Relaxed structures: Pnnm OsSb2(101) on Pnnm RuSb2(101)

1 cell of OsSb2(101) on 1 of RuSb2(101), with [010] along [010]; the film is strained by +0.0% and −0.1% in the plane and +0.1% along its normal. The learned potential PET-MAD placed the film on the substrate, for up to three pairs of terminations. DFT then relaxed up to 6 Å on each side of the interface, with the rest of the substrate held and the rest of the film rigid, and the same atoms of each slab alone.

The interface (16 Os, 16 Ru and 64 Sb atoms), relaxed in r2SCAN+rVV10:
96
Lattice="6.6964 0 0 0 6.7652 0 0 0 57.6" pbc="T T F"
Sb 2.377 2.922 7.139
Sb 0.979 6.298 7.147
Ru 3.272 0.563 7.701
Ru 0.081 3.942 7.697
Sb 5.732 1.546 7.916
Sb 4.323 4.936 7.91
Sb 2.394 1.38 9.938
Sb 0.96 4.754 9.937
Ru 6.684 2.309 10.432
Ru 3.362 5.695 10.431
Sb 4.302 3.307 10.891
Sb 5.75 6.682 10.891
Sb 0.948 3.236 12.707
Sb 2.4 6.618 12.707
Ru 0 0.809 13.221
Ru 3.348 4.191 13.221
Sb 4.296 1.765 13.734
Sb 5.748 5.147 13.734
Sb 0.948 1.721 15.528
Sb 2.4 5.103 15.528
Ru 3.348 2.677 16.041
Ru 0 6.059 16.041
Sb 4.296 0.25 16.554
Sb 5.748 3.632 16.554
Sb 0.948 0.206 18.348
Sb 2.4 3.589 18.348
Ru 3.348 1.162 18.861
Ru 0 4.544 18.861
Sb 5.748 2.118 19.374
Sb 4.296 5.5 19.374
Sb 2.4 2.074 21.168
Sb 0.948 5.456 21.168
Ru 0 3.03 21.681
Ru 3.348 6.412 21.681
Sb 5.748 0.603 22.195
Sb 4.296 3.985 22.195
Sb 2.404 0.566 23.983
Sb 0.949 3.949 23.982
Ru 0.002 1.525 24.498
Ru 3.351 4.906 24.498
Sb 4.298 2.483 25.011
Sb 5.751 5.866 25.012
Sb 0.953 2.442 26.799
Sb 2.404 5.825 26.8
Ru 0.005 0.02 27.311
Ru 3.352 3.402 27.311
Sb 4.298 0.975 27.825
Sb 5.755 4.359 27.826
Sb 0.953 0.93 29.622
Sb 2.406 4.313 29.622
Os 3.352 1.882 30.137
Os 0.007 5.264 30.138
Sb 5.756 2.829 30.655
Sb 4.3 6.213 30.655
Sb 2.406 2.786 32.461
Sb 0.952 6.168 32.462
Os 3.354 0.353 32.973
Os 0.004 3.735 32.972
Sb 5.755 1.302 33.491
Sb 4.3 4.686 33.49
Sb 2.408 1.25 35.3
Sb 0.954 4.627 35.297
Os 0.005 2.203 35.81
Os 3.355 5.584 35.813
Sb 4.305 3.167 36.322
Sb 5.757 6.54 36.323
Sb 0.954 3.091 38.136
Sb 2.408 6.479 38.139
Os 0.005 0.667 38.649
Os 3.355 4.047 38.652
Sb 4.305 1.63 39.161
Sb 5.757 5.003 39.162
Sb 0.954 1.554 40.975
Sb 2.408 4.942 40.978
Os 3.355 2.511 41.491
Os 0.005 5.895 41.488
Sb 4.305 0.094 42
Sb 5.757 3.466 42.001
Sb 0.954 0.017 43.814
Sb 2.408 3.406 43.817
Os 3.355 0.974 44.33
Os 0.005 4.359 44.328
Sb 5.757 1.93 44.84
Sb 4.305 5.322 44.839
Sb 2.412 1.829 46.687
Sb 0.953 5.209 46.684
Os 0.022 2.811 47.152
Os 3.343 6.193 47.152
Sb 5.754 0.357 47.638
Sb 4.311 3.744 47.639
Sb 2.387 0.173 49.709
Sb 0.979 3.552 49.709
Os 6.62 1.159 49.885
Os 3.441 4.543 49.885
Sb 4.337 2.193 50.466
Sb 5.725 5.571 50.466

The strained slab of Pnnm OsSb2(101) alone (16 Os and 32 Sb atoms), relaxed in r2SCAN+rVV10:
48
Lattice="6.6964 0 0 0 6.7652 0 0 0 34.56" pbc="T T F"
Sb 0.974 0.977 6.845
Sb 2.386 4.36 6.843
Os 3.256 1.996 7.478
Os 0.104 5.379 7.478
Sb 5.72 2.999 7.714
Sb 4.337 6.381 7.714
Sb 2.386 2.809 9.72
Sb 0.974 6.192 9.721
Os 3.377 0.356 10.19
Os 6.679 3.738 10.189
Sb 5.751 1.345 10.68
Sb 4.305 4.728 10.679
Sb 2.409 1.265 12.513
Sb 0.955 4.642 12.51
Os 0.006 2.218 13.023
Os 3.356 5.598 13.026
Sb 4.306 3.181 13.535
Sb 5.758 6.554 13.536
Sb 0.955 3.105 15.349
Sb 2.409 6.493 15.352
Os 0.006 0.681 15.862
Os 3.356 4.062 15.865
Sb 4.306 1.645 16.374
Sb 5.758 5.018 16.375
Sb 0.955 1.568 18.188
Sb 2.409 4.957 18.191
Os 3.356 2.525 18.704
Os 0.006 5.91 18.701
Sb 4.306 0.108 19.213
Sb 5.758 3.481 19.214
Sb 0.955 0.032 21.027
Sb 2.409 3.42 21.03
Os 3.356 0.989 21.543
Os 0.006 4.373 21.541
Sb 5.758 1.944 22.053
Sb 4.306 5.337 22.052
Sb 2.413 1.843 23.9
Sb 0.954 5.223 23.897
Os 0.023 2.826 24.365
Os 3.344 6.207 24.365
Sb 5.755 0.371 24.851
Sb 4.312 3.758 24.852
Sb 2.388 0.188 26.922
Sb 0.98 3.566 26.922
Os 6.622 1.174 27.098
Os 3.442 4.558 27.098
Sb 4.338 2.207 27.679
Sb 5.726 5.585 27.679
